Relaxed structures from a DFT study of Se on Si's site at the coherent twin boundary on (111) in SiC (F-43m)

They can include metastable forms and reference structures, such as a clean host or a free molecule. Learned potentials proposed many of the starting structures, and made any amorphous part.

A guest at one site (C168SeSi167), relaxed in r2SCAN:
336
Lattice="9.2414 -5.3355 0 0 10.671 0 0 0 35.2273" pbc="T T T"
C 4.622 -2.667 1.877
C 7.703 -2.667 1.877
C 0.001 0.001 1.877
C 3.082 0.001 1.877
C 6.162 0.001 1.877
C 1.542 2.669 1.877
C 4.622 2.669 1.877
C 7.702 2.669 1.877
C 0.001 5.337 1.877
C 3.082 5.337 1.877
C 6.162 5.337 1.877
C 1.542 8.005 1.877
Si 6.163 -3.556 2.502
Si 1.542 -0.888 2.501
Si 4.623 -0.888 2.502
Si 7.703 -0.888 2.502
Si 0.002 1.78 2.501
Si 3.082 1.78 2.502
Si 6.163 1.78 2.501
Si 1.542 4.448 2.502
Si 4.622 4.448 2.501
Si 7.703 4.448 2.502
Si 0.002 7.115 2.502
Si 3.082 7.116 2.502
C 6.164 -3.555 4.392
C 1.544 -0.887 4.392
C 4.624 -0.887 4.392
C 7.705 -0.887 4.393
C 0.003 1.781 4.392
C 3.084 1.781 4.393
C 6.164 1.781 4.392
C 1.544 4.449 4.392
C 4.624 4.449 4.392
C 7.705 4.449 4.392
C 0.003 7.116 4.392
C 3.084 7.117 4.393
Si 7.705 -4.444 5.016
Si 3.084 -1.776 5.016
Si 6.165 -1.776 5.016
Si 1.543 0.892 5.015
Si 4.625 0.891 5.014
Si 7.705 0.892 5.016
Si 0.004 3.56 5.016
Si 3.084 3.56 5.014
Si 6.165 3.56 5.015
Si 1.544 6.228 5.016
Si 4.625 6.228 5.016
Si 0.004 8.895 5.016
C 7.706 -4.442 6.907
C 3.086 -1.775 6.907
C 6.167 -1.775 6.907
C 1.545 0.892 6.908
C 4.627 0.892 6.907
C 7.707 0.893 6.907
C 0.005 3.561 6.907
C 3.086 3.561 6.907
C 6.167 3.561 6.906
C 1.545 6.229 6.907
C 4.626 6.229 6.907
C 0.005 8.896 6.907
Si 4.627 -2.664 7.538
Si 7.707 -2.664 7.538
Si 0.003 0.002 7.534
Si 3.086 0.002 7.531
Si 6.17 0.002 7.533
Si 1.545 2.672 7.531
Si 4.629 2.673 7.529
Si 7.708 2.671 7.538
Si 0.006 5.34 7.538
Si 3.086 5.343 7.533
Si 6.167 5.34 7.538
Si 1.546 8.007 7.538
C 4.629 -2.662 9.432
C 7.71 -2.662 9.433
C 0.004 0.003 9.434
C 3.09 0.006 9.436
C 6.173 0.004 9.433
C 1.549 2.673 9.436
C 4.633 2.676 9.431
C 7.71 2.673 9.432
C 0.009 5.34 9.432
C 3.09 5.345 9.433
C 6.17 5.342 9.432
C 1.55 8.009 9.433
Si 1.54 0.889 10.018
Si 4.636 0.895 10.015
Si 3.093 3.568 10.015
Si 7.704 -4.438 10.061
Si 3.089 -1.78 10.062
Si 6.169 -1.777 10.06
Si 7.714 0.897 10.061
Si 0.002 3.565 10.062
Si 6.178 3.567 10.061
Si 1.545 6.232 10.06
Si 4.633 6.232 10.061
Si 0.008 8.892 10.061
C 7.701 -4.44 11.944
C 3.087 -1.776 11.948
C 6.169 -1.771 11.943
C 1.471 0.85 11.934
C 4.692 0.873 11.932
C 7.712 0.892 11.944
C 0.005 3.562 11.948
C 3.101 3.627 11.932
C 6.176 3.566 11.946
C 1.55 6.228 11.943
C 4.628 6.233 11.944
C 0.005 8.89 11.944
Si 6.165 -3.551 12.583
Si 9.199 -3.535 12.599
Si 4.63 -0.928 12.598
Si 7.701 -0.88 12.586
Se 3.081 1.779 12.571
Si 6.214 1.807 12.598
Si 1.511 4.475 12.598
Si 4.671 4.479 12.598
Si 7.716 4.455 12.585
Si 0.007 7.115 12.583
Si 3.088 7.11 12.586
Si 1.538 9.735 12.599
C 6.163 -3.554 14.462
C 9.239 -3.555 14.467
C 4.626 -0.889 14.465
C 7.703 -0.886 14.464
C 3.083 1.781 14.506
C 6.17 1.781 14.465
C 7.706 4.45 14.463
C 1.543 4.451 14.465
C 4.627 4.453 14.465
C 0.004 7.115 14.462
C 3.084 7.115 14.464
C 1.54 9.779 14.467
Si 7.694 -2.662 15.102
Si 3.082 -0.046 15.11
Si 6.166 0.001 15.1
Si 9.237 0.006 15.101
Si 1.501 2.693 15.11
Si 4.663 2.693 15.108
Si 7.712 2.674 15.101
Si 3.083 5.341 15.1
Si 6.171 5.343 15.101
Si 9.239 5.334 15.101
Si 1.541 7.994 15.102
Si 4.623 7.997 15.101
C 7.697 -2.669 16.98
C 3.077 0.002 16.978
C 6.158 -0.001 16.978
C 9.238 -0.001 16.979
C 1.54 2.664 16.978
C 4.614 2.664 16.976
C 7.699 2.667 16.979
C 3.078 5.334 16.978
C 6.159 5.335 16.979
C 9.238 5.334 16.979
C 1.537 8.001 16.98
C 4.618 8.002 16.979
Si 6.158 -1.78 17.61
Si 9.233 -1.778 17.611
Si 1.532 0.885 17.611
Si 4.621 0.886 17.609
Si 7.698 0.888 17.611
Si 3.077 3.559 17.609
Si 6.161 3.558 17.609
Si 9.239 3.555 17.61
Si 1.537 6.223 17.61
Si 4.618 6.223 17.611
Si 7.698 6.224 17.61
Si 3.076 8.886 17.611
C 6.155 -1.781 19.494
C 9.237 -1.782 19.493
C 1.535 0.886 19.492
C 4.615 0.886 19.491
C 7.696 0.886 19.493
C 3.075 3.554 19.491
C 6.154 3.553 19.492
C 9.236 3.554 19.494
C 1.535 6.222 19.494
C 4.615 6.222 19.493
C 7.695 6.222 19.494
C 3.075 8.891 19.493
Si 9.236 -3.56 20.121
Si 4.615 -0.892 20.122
Si 7.695 -0.892 20.121
Si 3.074 1.775 20.12
Si 6.155 1.775 20.12
Si 9.235 1.775 20.122
Si 1.534 4.443 20.122
Si 4.615 4.444 20.12
Si 7.695 4.443 20.121
Si 3.075 7.111 20.121
Si 6.155 7.111 20.122
Si 1.534 9.779 20.121
C 9.235 -3.561 22.008
C 4.614 -0.892 22.008
C 7.695 -0.893 22.008
C 3.074 1.775 22.007
C 6.154 1.775 22.007
C 9.235 1.775 22.008
C 1.534 4.443 22.008
C 4.614 4.443 22.007
C 7.694 4.443 22.007
C 3.074 7.111 22.008
C 6.154 7.111 22.008
C 1.533 9.778 22.008
Si 7.694 -2.671 22.634
Si 3.074 -0.003 22.633
Si 6.154 -0.004 22.634
Si 9.235 -0.003 22.634
Si 1.534 2.664 22.633
Si 4.614 2.664 22.634
Si 7.694 2.664 22.633
Si 3.074 5.332 22.634
Si 6.154 5.332 22.633
Si 9.234 5.332 22.634
Si 1.533 8 22.634
Si 4.614 8 22.634
C 7.695 -2.671 24.522
C 3.074 -0.003 24.521
C 6.155 -0.003 24.521
C 9.235 -0.003 24.522
C 1.534 2.664 24.521
C 4.614 2.664 24.521
C 7.695 2.664 24.521
C 3.074 5.332 24.521
C 6.154 5.332 24.521
C 9.235 5.332 24.521
C 1.534 8 24.522
C 4.614 8 24.522
Si 6.155 -1.782 25.152
Si 9.235 -1.782 25.152
Si 1.534 0.886 25.152
Si 4.614 0.886 25.152
Si 7.695 0.886 25.152
Si 3.074 3.554 25.152
Si 6.155 3.554 25.152
Si 9.235 3.554 25.152
Si 1.534 6.222 25.152
Si 4.614 6.222 25.152
Si 7.695 6.222 25.152
Si 3.074 8.889 25.152
C 6.156 -1.781 27.046
C 9.236 -1.781 27.046
C 1.535 0.887 27.046
C 4.615 0.887 27.046
C 7.696 0.887 27.046
C 3.075 3.554 27.046
C 6.156 3.554 27.046
C 9.236 3.554 27.046
C 1.535 6.222 27.046
C 4.615 6.222 27.046
C 7.696 6.222 27.046
C 3.075 8.89 27.046
Si 7.696 -2.67 27.67
Si 3.075 -0.002 27.67
Si 6.156 -0.002 27.67
Si 9.236 -0.002 27.67
Si 1.535 2.665 27.67
Si 4.616 2.665 27.67
Si 7.696 2.665 27.67
Si 3.075 5.333 27.67
Si 6.156 5.333 27.67
Si 9.236 5.333 27.67
Si 1.535 8.001 27.67
Si 4.616 8.001 27.67
C 7.697 -2.67 29.559
C 3.077 -0.002 29.559
C 6.157 -0.002 29.559
C 9.237 -0.002 29.559
C 1.536 2.666 29.559
C 4.617 2.666 29.559
C 7.697 2.666 29.559
C 3.077 5.334 29.559
C 6.157 5.334 29.559
C 9.237 5.334 29.559
C 1.536 8.002 29.559
C 4.617 8.002 29.559
Si 9.238 -3.559 30.185
Si 4.617 -0.891 30.185
Si 7.698 -0.891 30.185
Si 3.077 1.777 30.185
Si 6.157 1.777 30.185
Si 9.238 1.777 30.185
Si 1.537 4.445 30.185
Si 4.617 4.445 30.185
Si 7.698 4.445 30.185
Si 3.077 7.112 30.185
Si 6.157 7.112 30.185
Si 1.537 9.78 30.185
C 9.239 -3.558 32.074
C 4.618 -0.89 32.074
C 7.699 -0.89 32.074
C 3.078 1.778 32.074
C 6.159 1.778 32.074
C 9.239 1.778 32.074
C 1.538 4.445 32.074
C 4.618 4.445 32.074
C 7.699 4.445 32.074
C 3.078 7.113 32.074
C 6.159 7.113 32.074
C 1.538 9.781 32.074
Si 6.159 -1.779 32.7
Si 9.239 -1.779 32.7
Si 1.538 0.889 32.7
Si 4.619 0.889 32.7
Si 7.699 0.889 32.7
Si 3.078 3.556 32.7
Si 6.159 3.556 32.7
Si 9.239 3.556 32.7
Si 1.538 6.224 32.7
Si 4.619 6.224 32.7
Si 7.699 6.224 32.7
Si 3.079 8.892 32.7
C 7.701 -4.446 34.589
C 3.08 -1.778 34.589
C 6.16 -1.778 34.589
C 1.54 0.889 34.589
C 4.62 0.889 34.589
C 7.701 0.889 34.589
C -0.001 3.557 34.589
C 3.08 3.557 34.589
C 6.16 3.557 34.589
C 1.54 6.225 34.589
C 4.62 6.225 34.589
C -0.001 8.893 34.589
Si 4.62 -2.668 35.214
Si 7.701 -2.667 35.215
Si 0 0 35.215
Si 3.08 0 35.214
Si 6.161 0 35.215
Si 1.54 2.668 35.214
Si 4.62 2.668 35.215
Si 7.701 2.668 35.214
Si 0 5.336 35.214
Si 3.08 5.336 35.215
Si 6.161 5.336 35.214
Si 1.54 8.004 35.215

A guest at one site (C168SeSi167), relaxed in r2SCAN:
336
Lattice="9.2414 -5.3355 0 0 10.671 0 0 0 35.2273" pbc="T T T"
C 7.701 -2.669 1.877
C 3.081 -0.002 1.877
C 6.161 -0.002 1.877
C 1.54 2.666 1.877
C 4.621 2.666 1.877
C 7.701 2.666 1.877
C 0 5.334 1.877
C 3.081 5.334 1.877
C 6.161 5.334 1.877
C 1.54 8.002 1.877
C 4.621 8.002 1.877
C 0 10.67 1.877
Si 4.621 -0.891 2.504
Si 7.701 -0.891 2.504
Si 0 1.777 2.504
Si 3.081 1.777 2.504
Si 6.161 1.777 2.504
Si 1.54 4.445 2.504
Si 4.621 4.445 2.504
Si 7.701 4.445 2.504
Si 0 7.112 2.504
Si 3.081 7.113 2.504
Si 6.161 7.112 2.504
Si 1.54 9.78 2.504
C 4.621 -0.891 4.39
C 7.701 -0.891 4.39
C 0 1.777 4.391
C 3.081 1.777 4.391
C 6.161 1.777 4.39
C 1.54 4.445 4.39
C 4.621 4.445 4.39
C 7.701 4.445 4.391
C 0 7.112 4.39
C 3.081 7.113 4.39
C 6.161 7.113 4.39
C 1.54 9.78 4.391
Si 6.161 -1.78 5.017
Si 1.54 0.888 5.017
Si 4.621 0.888 5.017
Si 7.701 0.888 5.017
Si 0 3.556 5.017
Si 3.081 3.556 5.017
Si 6.161 3.555 5.017
Si 1.541 6.223 5.017
Si 4.621 6.223 5.017
Si 7.701 6.223 5.017
Si 0 8.891 5.017
Si 3.081 8.891 5.017
C 6.162 -1.78 6.903
C 1.54 0.888 6.903
C 4.621 0.887 6.903
C 7.701 0.888 6.902
C 0 3.556 6.904
C 3.08 3.556 6.903
C 6.16 3.555 6.903
C 1.541 6.224 6.903
C 4.621 6.223 6.902
C 7.701 6.223 6.903
C 0 8.891 6.903
C 3.081 8.891 6.904
Si 7.701 -2.669 7.535
Si 3.081 -0.001 7.535
Si 6.161 -0.002 7.536
Si 1.541 2.666 7.535
Si 4.62 2.666 7.535
Si 7.7 2.666 7.534
Si 0 5.336 7.534
Si 3.081 5.334 7.536
Si 6.16 5.333 7.534
Si 1.54 8.002 7.535
Si 4.623 8.001 7.534
Si 0 10.669 7.534
C 7.703 -2.669 9.428
C 3.081 -0.001 9.427
C 6.162 -0.002 9.428
C 1.541 2.667 9.427
C 4.619 2.665 9.426
C 7.699 2.665 9.425
C 0 5.339 9.425
C 3.081 5.335 9.428
C 6.159 5.332 9.425
C 1.541 8.003 9.428
C 4.625 7.999 9.425
C -0.001 10.669 9.426
Si 3.087 -1.782 10.046
Si 1.54 0.888 10.048
Si 0.002 3.562 10.046
Si 9.237 3.555 10.05
Si 7.698 6.22 10.05
Si 6.163 -1.78 10.055
Si 4.622 0.888 10.054
Si 7.701 0.889 10.055
Si 3.081 3.556 10.054
Si 6.159 3.554 10.054
Si 1.541 6.225 10.055
Si 4.622 6.222 10.055
C 3.094 -1.783 11.931
C 6.165 -1.78 11.942
C 1.538 0.886 11.943
C 4.622 0.887 11.941
C 7.701 0.89 11.943
C 0.004 3.569 11.931
C 3.08 3.557 11.941
C 6.159 3.554 11.934
C 9.236 3.553 11.936
C 1.542 6.227 11.942
C 4.623 6.222 11.943
C 7.697 6.22 11.936
Si 9.226 -3.548 12.52
Si 1.542 9.762 12.519
Si 6.163 -3.559 12.572
Si 4.628 -0.889 12.572
Si 7.702 -0.887 12.57
Si 3.087 1.78 12.568
Si 6.16 1.781 12.574
Si 4.624 4.442 12.574
Si 7.699 4.444 12.585
Si 1.546 4.45 12.572
Si 0.001 7.114 12.572
Si 3.084 7.111 12.57
C 9.215 -3.41 14.391
C 3.09 1.782 14.45
C 7.651 4.416 14.44
C 1.656 9.683 14.391
C 4.64 -0.892 14.462
C 7.703 -0.878 14.46
C 6.161 1.773 14.462
C 9.237 1.773 14.46
C 4.617 4.447 14.462
C 1.549 4.462 14.462
C 3.092 7.107 14.46
C 6.155 7.11 14.46
Si 4.622 -2.669 15.092
Si 7.656 -2.642 15.088
Si 3.115 0.014 15.1
Si 6.167 0.006 15.09
Si 1.571 2.688 15.1
Si 4.63 2.671 15.084
Si 7.701 2.679 15.085
Si 0.001 5.335 15.092
Si 3.09 5.335 15.09
Si 6.172 5.327 15.085
Si 1.541 7.949 15.088
Se 0.39 0.224 15.251
C 7.698 -2.674 16.977
C 3.089 -0.011 16.988
C 6.162 -0.004 16.98
C 9.239 -0.003 16.979
C 1.537 2.678 16.988
C 4.618 2.665 16.978
C 7.695 2.659 16.978
C 3.079 5.335 16.98
C 6.152 5.332 16.978
C 1.535 8.002 16.977
C 4.619 8 16.979
C 9.212 5.317 17.145
Si 6.154 -1.778 17.61
Si 1.569 0.904 17.624
Si 4.626 0.886 17.613
Si 7.698 0.883 17.606
Si 9.224 3.509 17.636
Si -0.001 3.559 17.613
Si 3.082 3.561 17.613
Si 6.16 3.555 17.607
Si 1.538 6.216 17.61
Si 4.615 6.223 17.606
Si 7.652 6.231 17.636
Si 3.084 8.888 17.613
C 7.697 -4.442 19.513
C 6.159 -1.779 19.497
C 9.24 -1.781 19.498
C 1.55 0.893 19.513
C 4.623 0.89 19.5
C 7.702 0.887 19.497
C 3.084 3.556 19.5
C 6.162 3.556 19.496
C 1.54 6.221 19.497
C 4.62 6.224 19.497
C 0.003 8.884 19.513
C 3.079 8.889 19.498
Si 6.156 -3.554 20.134
Si 1.544 -0.89 20.131
Si 4.619 -0.889 20.125
Si 7.7 -0.892 20.126
Si 0.003 1.78 20.131
Si 3.087 1.781 20.135
Si 6.163 1.778 20.127
Si 1.541 4.443 20.125
Si 4.622 4.446 20.127
Si 7.7 4.444 20.129
Si 0.001 7.105 20.134
Si 3.079 7.112 20.126
C 4.62 -0.89 22.013
C 7.701 -0.891 22.014
C 0 1.778 22.016
C 3.084 1.779 22.02
C 6.162 1.777 22.014
C 1.54 4.444 22.013
C 4.622 4.446 22.014
C 7.701 4.445 22.015
C 0 7.109 22.018
C 3.08 7.112 22.014
C 6.158 7.114 22.018
C 1.541 9.78 22.016
Si 7.701 -2.669 22.642
Si 0.001 -0.001 22.642
Si 3.081 -0.001 22.643
Si 6.161 -0.001 22.641
Si 1.541 2.666 22.643
Si 4.623 2.668 22.643
Si 7.702 2.666 22.642
Si 0 5.332 22.643
Si 3.081 5.334 22.641
Si 6.161 5.334 22.642
Si 1.54 8.001 22.642
Si 4.619 8.003 22.643
C 7.701 -2.669 24.528
C 3.081 -0.001 24.528
C 6.161 -0.001 24.527
C 1.541 2.666 24.528
C 4.622 2.667 24.529
C 7.702 2.666 24.528
C 0 5.333 24.528
C 3.081 5.334 24.527
C 6.161 5.334 24.528
C 1.54 8.001 24.528
C 4.62 8.002 24.528
C 0 10.669 24.528
Si 6.161 -1.78 25.16
Si 1.541 0.888 25.16
Si 4.621 0.888 25.16
Si 7.701 0.887 25.159
Si 0 3.555 25.16
Si 3.081 3.556 25.16
Si 6.162 3.556 25.161
Si 1.54 6.223 25.16
Si 4.621 6.223 25.159
Si 7.701 6.223 25.16
Si 0 8.891 25.16
Si 3.08 8.891 25.16
C 6.161 -1.78 27.051
C 1.54 0.888 27.051
C 4.621 0.888 27.051
C 7.701 0.888 27.051
C 0 3.555 27.052
C 3.081 3.556 27.051
C 6.161 3.556 27.052
C 1.54 6.223 27.051
C 4.621 6.223 27.051
C 7.701 6.223 27.051
C 0 8.891 27.051
C 3.08 8.891 27.052
Si 7.701 -2.669 27.677
Si 3.081 -0.001 27.677
Si 6.161 -0.002 27.677
Si 1.541 2.666 27.677
Si 4.621 2.666 27.677
Si 7.702 2.666 27.677
Si 0 5.334 27.677
Si 3.081 5.334 27.677
Si 6.161 5.334 27.677
Si 1.54 8.002 27.677
Si 4.621 8.002 27.677
Si 0 10.67 27.677
C 7.701 -2.669 29.563
C 3.081 -0.001 29.563
C 6.161 -0.002 29.563
C 1.54 2.666 29.563
C 4.621 2.666 29.563
C 7.701 2.666 29.563
C 0 5.334 29.563
C 3.081 5.334 29.563
C 6.161 5.334 29.563
C 1.54 8.002 29.563
C 4.621 8.002 29.563
C 0 10.669 29.563
Si 4.621 -0.891 30.19
Si 7.701 -0.891 30.19
Si 0 1.777 30.19
Si 3.081 1.777 30.19
Si 6.161 1.777 30.19
Si 1.54 4.445 30.19
Si 4.621 4.445 30.19
Si 7.701 4.445 30.19
Si 0 7.112 30.19
Si 3.081 7.112 30.19
Si 6.161 7.113 30.19
Si 1.54 9.78 30.19
C 4.621 -0.891 32.077
C 7.701 -0.891 32.077
C 0 1.777 32.077
C 3.081 1.777 32.077
C 6.161 1.777 32.077
C 1.54 4.445 32.077
C 4.621 4.445 32.077
C 7.701 4.445 32.077
C 0 7.112 32.077
C 3.081 7.112 32.077
C 6.161 7.112 32.077
C 1.54 9.78 32.077
Si 6.161 -1.78 32.704
Si 1.54 0.888 32.704
Si 4.621 0.888 32.704
Si 7.701 0.888 32.704
Si 0 3.555 32.704
Si 3.081 3.555 32.704
Si 6.161 3.555 32.704
Si 1.54 6.223 32.704
Si 4.621 6.223 32.704
Si 7.701 6.223 32.704
Si 0 8.891 32.704
Si 3.081 8.891 32.704
C 6.161 -1.78 34.59
C 1.54 0.888 34.59
C 4.621 0.888 34.59
C 7.701 0.888 34.59
C 0 3.555 34.59
C 3.081 3.555 34.59
C 6.161 3.555 34.59
C 1.54 6.223 34.59
C 4.621 6.223 34.59
C 7.701 6.223 34.59
C 0 8.891 34.59
C 3.081 8.891 34.59
Si 7.701 -2.669 35.217
Si 3.081 -0.002 35.218
Si 6.161 -0.002 35.217
Si 1.54 2.666 35.218
Si 4.621 2.666 35.217
Si 7.701 2.666 35.217
Si 0 5.334 35.217
Si 3.081 5.334 35.217
Si 6.161 5.334 35.217
Si 1.54 8.002 35.217
Si 4.621 8.002 35.217
Si 0 10.67 35.218
